Relaxed surfaces of Zr6ZnN (R-3)

Miller indices refer to the conventional cell with roughly a = 8.4 Å, c = 7.8 Å. A slab's termination, or an adsorbate's site, needn't be the most stable one. Unless it was free, the lattice is the bulk crystal's, which may come from another functional.

A (12-32) slab (5 N, 5 Zn and 30 Zr atoms, net moment 1 μB), relaxed in r2SCAN:
40
Lattice="7.0768 0 0 1.5197 9.9849 0 0 0 24.2509" pbc="T T F"
N 7.832 4.971 7.461
Zr 4.369 1.467 7.616
Zr 7.237 7.094 7.605
Zr 1.348 2.878 7.783
Zr 5.721 4.359 7.824
Zr 2.83 5.626 7.809
Zr 4.191 8.546 7.763
Zn 0.013 0.057 8.065
Zr 6.419 9.233 9.698
Zr 2.278 0.814 9.782
Zn 3.532 3.582 9.817
Zr 6.233 2.127 9.856
Zr 7.833 5.116 9.88
Zr 4.951 6.437 9.928
Zr 2.134 7.91 9.938
N 4.281 8.589 9.93
Zr 1.394 2.763 11.968
N 6.317 2.177 12.125
Zr 5.779 4.335 12.063
Zr 2.764 5.571 12.129
Zn 7.077 7.17 12.125
Zr 4.312 8.769 12.122
Zr 6.855 0.019 12.188
Zr 4.163 1.591 12.283
N 2.796 5.751 14.321
Zr 4.943 6.43 14.313
Zr 2.126 7.903 14.323
Zn 2.025 0.773 14.434
Zr 6.401 2.228 14.395
Zr 6.32 9.224 14.371
Zr 3.279 3.54 14.469
Zr 7.734 5.107 14.553
Zn 5.544 4.298 16.186
Zr 4.246 8.713 16.442
Zr 8.433 9.981 16.427
Zr 4.209 1.477 16.468
Zr 2.886 5.793 16.488
Zr 1.188 2.888 16.635
Zr 6.916 7.246 16.646
N 6.321 9.369 16.79

A (3-1-21) slab (8 N, 8 Zn and 48 Zr atoms, net moment 0.8 μB), relaxed in r2SCAN:
64
Lattice="11.0305 0 0 2.5902 11.0464 0 0 0 25.4213" pbc="T T F"
Zr 8.051 4.385 8.439
Zr 10.404 9.285 8.491
Zr 5.43 3.097 8.672
N 11.7 7.75 8.689
Zr 2.689 7.966 8.837
Zr 8.048 1.465 8.861
Zr 10.574 5.985 8.924
Zr 5.292 6.456 8.884
Zn 5.465 0.038 9.026
Zr 11.032 2.774 8.951
Zr 2.742 4.61 9.01
Zr 5.71 9.409 8.983
Zr 2.886 1.458 9.135
Zn 3.074 10.843 9.111
Zr 7.957 7.393 9.244
N 7.216 3.14 10.035
N 1.796 3.002 10.183
Zr 11.868 10.855 10.978
Zr 11.7 7.816 11.124
Zr 6.33 4.777 11.194
Zr 9.005 9.427 11.166
Zr 9.044 3.045 11.317
Zr 11.798 4.658 11.298
Zn 3.533 6.281 11.342
Zr 6.19 1.664 11.376
Zn 9.086 6.144 11.527
Zr 3.618 9.281 11.527
Zr 0.792 1.529 11.611
Zr 3.555 3.171 11.598
Zr 6.295 10.907 11.608
Zr 6.222 7.784 11.712
N 10.858 9.435 12.451
N 5.353 9.418 12.97
Zr 7.399 0.022 13.709
Zr 10.065 4.635 13.824
Zr 1.799 6.277 13.81
Zr 9.916 7.946 13.813
Zn 4.535 1.662 13.895
Zr 12.593 9.571 13.894
Zr 7.43 6.142 14.045
Zn 10.087 1.525 14.079
Zr 1.822 3.148 14.124
Zr 4.577 4.761 14.104
Zr 7.291 3.029 14.227
Zr 7.206 9.425 14.255
Zr 4.511 11.036 14.298
Zr 4.343 7.997 14.443
N 11.825 4.804 15.239
N 6.405 4.666 15.386
Zr 5.664 0.413 16.177
Zr 10.734 6.348 16.286
Zn 2.106 8.01 16.31
Zr 10.879 3.196 16.412
Zn 8.156 7.768 16.395
Zr 10.501 9.444 16.439
Zr 8.329 1.35 16.537
Zr 3.047 1.821 16.497
Zr 2.588 5.032 16.47
Zr 5.573 6.341 16.561
Zr 13.522 10.887 16.584
N 1.921 0.056 16.732
Zr 8.191 4.709 16.749
Zr 5.807 9.567 16.93
Zr 5.57 3.421 16.983

A (10-11) slab (4 N, 4 Zn and 24 Zr atoms, net moment 0.4 μB), relaxed in r2SCAN:
32
Lattice="5.5152 0 0 1.95 10.8567 0 0 0 25.6034" pbc="T T F"
Zn 0.277 0.245 8.087
Zr 1.868 2.696 8.42
Zr 2.895 8.143 8.464
Zr 4.908 10.448 8.929
Zr 3.955 5.025 8.994
Zr 4.716 2.179 9.918
Zr 5.692 7.619 9.955
N 2.87 3.467 10.102
N 3.865 8.891 10.182
Zr 1.098 4.776 10.614
Zr 2.076 10.153 10.676
Zr 1.947 1.816 11.361
Zr 2.962 7.194 11.382
Zr 3.832 4.258 11.988
Zr 4.834 9.736 11.992
Zn 4.535 1.194 12.798
Zn 5.52 6.566 12.805
Zr 0.708 3.502 13.615
Zr 1.656 8.88 13.611
Zr 1.578 0.565 14.222
Zr 2.593 5.944 14.243
Zr 4.414 8.463 14.927
Zr 3.442 2.984 14.989
N 2.626 9.725 15.421
N 1.67 4.293 15.502
Zr 4.363 0.141 15.648
Zr 5.34 5.581 15.686
Zr 0.585 2.735 16.609
Zr 1.582 8.169 16.674
Zr 3.595 10.473 17.139
Zr 2.673 5.064 17.184
Zn 4.264 7.515 17.517

A (11-20) slab (3 N, 3 Zn and 18 Zr atoms, net moment 1.5 μB), relaxed in r2SCAN:
24
Lattice="5.5152 0 0 -1.95 6.8028 0 0 0 27.0129" pbc="T T F"
Zr 3.748 1.025 7.772
Zr -1.122 6.159 8.226
Zr 1.724 4.9 8.738
N 2.673 0.034 9.267
Zn 4.403 3.396 9.384
Zr 1.499 1.948 9.715
Zr 4.423 0.515 10.657
Zr -0.244 5.873 11.076
Zr 2.718 4.262 11.641
Zr 0.016 2.854 12.278
Zr 2.742 1.445 13.073
Zn 0 0 13.506
N 1.783 3.401 13.506
Zr 0.823 5.357 13.94
Zr 3.549 3.949 14.735
Zr 0.847 2.541 15.372
Zr 3.809 0.93 15.937
Zr -0.858 6.288 16.356
Zr 2.066 4.854 17.298
Zn -0.838 3.407 17.629
N 0.893 6.768 17.746
Zr 1.841 1.903 18.274
Zr 4.688 0.643 18.786
Zr -0.183 5.778 19.24

A (3-1-21) slab (4 N, 4 Zn and 24 Zr atoms, net moment 5 μB), relaxed in r2SCAN with the first 16 atoms held:
32
Lattice="5.5152 0 0 2.5902 11.0464 0 0 0 24.2697" pbc="T T F"
Zr 5.581 3.172 10.124
Zr 5.315 9.537 10.105
Zn 0 0 10.256
Zr 2.827 4.63 10.253
Zr 5.279 6.417 10.259
Zr 2.79 1.509 10.407
Zr 2.524 7.874 10.389
N 1.783 3.142 11.559
Zr 6.29 4.775 12.711
Zr 3.631 9.457 12.729
Zr 0.739 1.654 12.865
Zn 3.565 6.284 12.862
Zr 6.392 10.914 12.859
Zr 3.499 3.112 12.994
Zr 6.356 7.793 13.013
N 5.348 9.426 14.164
Zr 4.54 7.802 7.645
Zr 2.034 3.154 7.701
Zr 7.319 9.417 7.703
Zr 1.723 0.2 7.785
Zr 4.545 1.462 7.835
Zn 4.613 4.761 7.847
Zr 1.781 6.287 7.838
N 6.327 7.909 8.95
Zn 4.529 1.537 15.279
Zr 4.532 4.715 15.305
Zr 4.259 10.984 15.263
Zr 4.37 7.95 15.437
Zr 1.827 6.245 15.542
Zr 7.074 9.549 15.532
Zr 1.793 2.919 15.659
N 6.357 4.596 16.205

A (5-2-31) slab (7 N, 7 Zn and 42 Zr atoms, net moment 5 μB), relaxed in r2SCAN with the first 19 atoms held:
56
Lattice="5.5152 0 0 0.6402 17.5253 0 0 0 26.3654" pbc="T T F"
Zr 4.406 14.718 11.53
Zn 1.615 13.203 11.605
Zr 4.34 11.688 11.68
Zr 1.549 10.086 12.208
Zr 4.304 8.625 12.297
N 3.398 16.504 12.427
Zr 4.606 5.397 12.645
Zr 1.852 6.857 12.556
Zn 4.54 2.28 13.248
Zr 1.815 3.794 13.173
Zr 1.75 0.765 13.323
Zr 2.354 15.227 13.939
Zr 5.115 16.687 13.85
N 0.808 5.58 14.069
Zr 5.417 13.459 14.199
Zr 2.656 11.999 14.287
Zr 5.381 10.396 14.815
Zn 2.59 8.881 14.89
Zr 5.315 7.366 14.965
Zr 5.552 3.044 7.937
Zr 2.987 4.8 7.97
N 4.313 14.402 8.055
Zr 2.894 1.71 8.253
Zr 3.37 16.147 8.368
Zn 0.011 0.082 8.511
Zr 3.337 12.855 8.949
Zr 0.634 14.396 8.939
N 1.862 3.46 9.146
Zr 0.795 11.153 9.319
Zr 3.605 9.574 9.45
Zr 0.907 8.151 9.849
Zr 0.666 5.146 10.035
Zn 3.552 6.625 10.109
Zr 0.847 2.035 10.62
Zr 3.58 3.507 10.641
N 5.342 9.869 10.781
Zr 3.764 0.281 10.901
Zr 1.674 16.298 10.997
Zr 5.333 4.252 15.594
Zr 2.51 5.81 15.571
N 4.363 12.214 15.729
Zr 2.826 2.442 15.785
Zr 0.089 1.042 15.877
Zn 0.713 15.448 16.432
Zr 3.665 16.923 16.504
Zr 3.289 13.924 16.667
Zr 0.582 12.441 17.051
Zr 3.373 10.897 17.171
Zr 0.878 9.058 17.349
N 1.836 1.118 17.354
Zr 3.564 7.827 17.528
Zr 0.504 6.135 17.883
Zn 3.53 4.477 17.959
Zr 0.879 2.944 18.198
Zr 3.687 1.607 18.518
Zr 1.348 17.345 18.543

A (0001) slab (5 N, 5 Zn and 30 Zr atoms, net moment 7.4 μB), relaxed in r2SCAN with the first 16 atoms held:
40
Lattice="8.4611 0 0 4.2305 7.3275 0 0 0 26.5418" pbc="T T F"
Zn 0 0 11.34
Zr 8.9 3.088 11.319
Zr 6.685 5.404 11.319
Zr 9.798 6.164 11.319
Zr 2.893 1.164 11.361
Zr 6.006 1.924 11.361
Zr 3.792 4.24 11.361
N 4.231 2.443 12.62
Zr 4.669 0.645 13.879
Zr 8.023 1.797 13.922
Zr 2.455 2.961 13.879
Zr 5.568 3.721 13.879
Zn 8.461 4.885 13.9
Zr 11.354 6.049 13.922
Zr 6.006 6.809 13.922
N 0 0 15.18
N 0 0 8.057
Zr 6.591 0.352 8.743
Zr 1.24 1.444 8.743
Zr 4.861 5.532 8.743
Zr 7.175 3.599 8.851
Zr 10.218 4.414 8.851
Zr 7.991 6.642 8.851
Zn 4.231 2.443 8.952
N 8.461 4.885 10.094
Zn 4.231 2.443 16.427
Zr 6.678 0.538 16.48
Zr 1.357 1.275 16.48
Zr 7.12 3.597 16.478
Zr 10.247 4.368 16.478
Zr 4.656 5.515 16.48
Zr 8.016 6.69 16.478
N 8.461 4.885 17.74
Zn 0 0 18.827
Zr 3.164 1.108 18.92
Zr 5.92 2.186 18.92
Zr 8.883 3.064 18.922
Zr 3.608 4.033 18.92
Zr 6.673 5.43 18.922
Zr 9.827 6.161 18.922

A (3-2-12) slab (5 N, 5 Zn and 30 Zr atoms, net moment 8.8 μB), relaxed in r2SCAN:
40
Lattice="7.0768 0 0 -1.5197 9.9849 0 0 0 25.6055" pbc="T T F"
Zr 6.509 2.731 7.813
Zr 1.444 5.077 8.018
Zr 3.315 7.771 8.172
N -0.646 4.836 8.256
Zr 2.374 2.226 8.507
Zn -1.442 9.823 8.684
Zr 4.33 4.837 8.891
Zr -0.673 6.921 9.166
Zr 1.258 9.253 9.799
Zr 4.924 1.554 9.986
N 2.774 1.414 10.512
Zr -0.227 4.092 10.458
Zn 2.037 6.367 10.568
Zr 4.208 8.55 10.781
Zr 0.65 1.295 11.101
Zr 2.84 3.505 11.355
Zr 4.79 5.723 12.014
Zr -0.127 7.971 12.18
Zr 3.293 0.542 12.518
Zn 5.557 2.815 12.803
N 4.797 7.808 12.803
Zr 0.744 5.088 13.088
Zr 2.645 7.644 13.426
Zr 4.804 9.892 13.591
Zr 1.197 2.125 14.251
Zr 3.387 4.335 14.505
Zr 5.387 7.065 14.824
Zn 0.48 9.248 15.038
Zr 4.265 1.538 15.147
N 1.264 4.216 15.094
Zr 6.19 4.076 15.62
Zr 1.26 6.362 15.807
Zr 3.19 8.694 16.439
Zr 6.784 0.793 16.715
Zn 3.959 5.792 16.922
Zr 1.663 3.404 17.099
N 4.683 0.794 17.349
Zr -0.797 7.844 17.433
Zr 2.594 0.554 17.588
Zr 4.605 2.899 17.793

A (10-11) slab (2 N, 2 Zn and 12 Zr atoms, net moment 0.2 μB), relaxed in r2SCAN with the first 6 atoms held:
16
Lattice="5.5152 0 0 -0.975 5.4284 0 0 0 24.7466" pbc="T T F"
Zr 3.499 1.416 10.539
Zr 0.775 3.011 11.088
Zn 3.565 4.263 11.945
Zr 1.815 0.086 12.802
Zr 4.606 1.681 13.351
Zr 1.852 2.897 14.164
Zr 2.749 1.295 7.621
Zr 0.067 2.944 8.072
Zr 2.725 4.126 9.038
N 1.753 2.122 9.267
Zr 0.727 0.184 9.716
N 0.847 0.958 14.609
Zr 4.416 4.414 14.953
Zr 2.567 0.187 15.859
Zr -0.071 1.791 16.369
Zn 2.734 2.95 16.764

A (01-12) slab (4 N, 4 Zn and 24 Zr atoms, net moment 5 μB), relaxed in r2SCAN with the first 12 atoms held:
32
Lattice="5.5152 0 0 0 8.4611 0 0 0 28.0278" pbc="T T F"
N 1.783 0 11.776
Zn 4.54 4.231 11.776
Zr 3.499 7.124 12.297
Zr 2.827 1.776 12.65
Zr 1.815 4.669 13.228
Zr 0.775 8.023 13.725
Zr 5.279 2.455 14.303
Zr 4.606 5.568 14.655
Zn 3.565 0 15.177
N 0.808 4.231 15.177
Zr 2.524 2.893 15.699
Zr 1.852 6.006 16.051
Zr 1.676 2.464 7.709
Zr 1.119 5.551 7.989
N 2.74 4.21 8.344
Zn 5.387 8.437 8.688
Zr 4.47 3.04 8.957
Zr 3.715 5.95 9.343
Zr 2.695 0.429 9.758
Zr 1.693 3.776 10.396
Zr 0.733 6.658 10.87
Zr 0.054 1.323 11.252
Zr 0.94 0.428 16.68
Zr 5.374 3.841 17.219
Zr 4.321 6.761 17.661
Zr 3.698 1.381 18.132
Zn 2.514 4.209 18.369
N 5.466 0.015 18.625
Zr 1.591 6.924 19.114
Zr 1.017 1.759 19.423
Zr 4.723 4.819 19.942
Zr 4.469 7.948 20.402

A (22-43) slab (7 N, 7 Zn and 42 Zr atoms, net moment 1.2 μB), relaxed in r2SCAN with the first 21 atoms held:
56
Lattice="7.0768 0 0 -2.0187 13.7545 0 0 0 26.1397" pbc="T T F"
Zr 4.93 7.356 11.072
N 2.779 6.786 11.302
Zr 0.627 6.215 11.531
Zr 6.345 3.424 11.842
Zr 3.331 4.667 11.765
Zn 2.019 1.86 12.117
Zr 4.769 0.296 12.392
Zr -1.312 12.808 12.468
Zr 1.392 11.26 12.703
N -0.76 10.689 12.932
Zr 4.165 10.118 13.161
Zr -0.207 8.571 13.396
Zr 2.807 7.328 13.473
Zn 5.557 5.764 13.748
Zr 1.23 4.199 14.023
Zr 4.245 2.957 14.099
Zr -0.128 1.409 14.334
N 4.797 0.838 14.563
Zr 2.646 0.267 14.792
Zr 3.331 12.474 15.027
Zr -0.732 11.232 15.103
Zr 2.128 0.948 7.713
Zr 6.233 2.407 7.678
N 0.755 12.631 7.904
Zr 2.835 13.405 8.134
Zr -1.357 12.1 8.363
Zr 1.382 10.638 8.533
Zr 4.416 9.17 8.612
Zr 5.825 5.115 9.245
Zr 2.711 6.472 9.182
Zn 0.052 7.947 9.273
Zr 1.361 3.542 9.579
N 6.267 2.934 9.697
Zr 4.129 2.255 9.881
Zr -0.108 0.777 10.1
Zr 0.772 13.186 10.253
Zn 3.536 11.694 10.448
Zr -0.827 10.234 10.716
Zr 2.324 8.97 10.856
Zn 2.025 9.715 15.4
Zr 4.795 8.179 15.591
Zr 0.6 6.823 15.768
Zr 3.45 5.408 15.952
N 1.331 4.682 16.15
Zr 6.25 4.067 16.324
Zn -1.545 13.481 16.636
Zr 4.874 1.205 16.723
Zr 1.801 2.512 16.674
Zr 1.169 12.143 17.207
Zr 4.188 10.728 17.308
Zr -0.167 9.281 17.437
Zr 2.714 8.001 17.709
N 4.804 8.723 17.942
Zn 4.06 3.752 18.084
Zr 5.422 6.629 18.128
Zr 1.392 5.184 18.207

A (4-1-32) slab (6 N, 6 Zn and 36 Zr atoms, net moment 3.8 μB), relaxed in r2SCAN with the first 18 atoms held:
48
Lattice="5.5152 0 0 1.6152 16.022 0 0 0 25.7776" pbc="T T F"
N 1.783 2.888 11.093
Zn 2.59 10.899 11.093
Zr 5.381 12.364 11.487
Zr 2.656 14.051 11.478
Zr 5.417 15.468 11.842
Zr 0.739 1.208 12.139
Zr 3.499 2.625 12.504
Zr 0.775 4.312 12.494
Zn 3.565 5.777 12.889
N 4.373 13.788 12.889
Zr 0.84 7.241 13.283
Zr 3.631 8.929 13.274
Zr 6.392 10.345 13.639
Zr 3.329 12.108 13.935
Zr 6.09 13.524 14.3
Zr 3.365 15.212 14.291
Zn 4.54 0.654 14.685
N 5.348 8.665 14.685
Zr 1.697 6.481 8.014
Zr 1.763 9.472 8.049
Zr 4.542 7.998 8.079
N 5.288 12.97 8.157
Zr 4.302 11.195 8.516
Zr 1.618 12.659 8.935
Zr 4.387 14.582 8.913
N 0.877 7.961 9.341
Zn 1.647 15.987 9.509
Zr 5.697 3.192 9.625
Zr 2.926 1.572 9.764
Zr 2.804 4.689 10.189
Zr 5.367 6.289 10.44
Zr 2.671 7.81 10.641
Zr 5.455 9.426 10.705
Zr 1.81 2.084 15.112
Zr 4.56 3.813 15.099
Zr 1.79 5.253 15.381
Zr 4.361 6.937 15.683
Zr 1.548 8.451 16.089
Zr 4.325 10.046 16.059
Zn 1.529 11.563 16.289
N 0.782 3.545 16.464
Zr 4.107 13.112 16.692
Zr 1.633 14.845 16.846
Zr 2.841 0.024 17.085
Zr 5.299 1.864 17.485
Zr 2.541 3.346 17.779
Zr 5.384 4.958 17.866
Zn 2.653 6.194 17.857
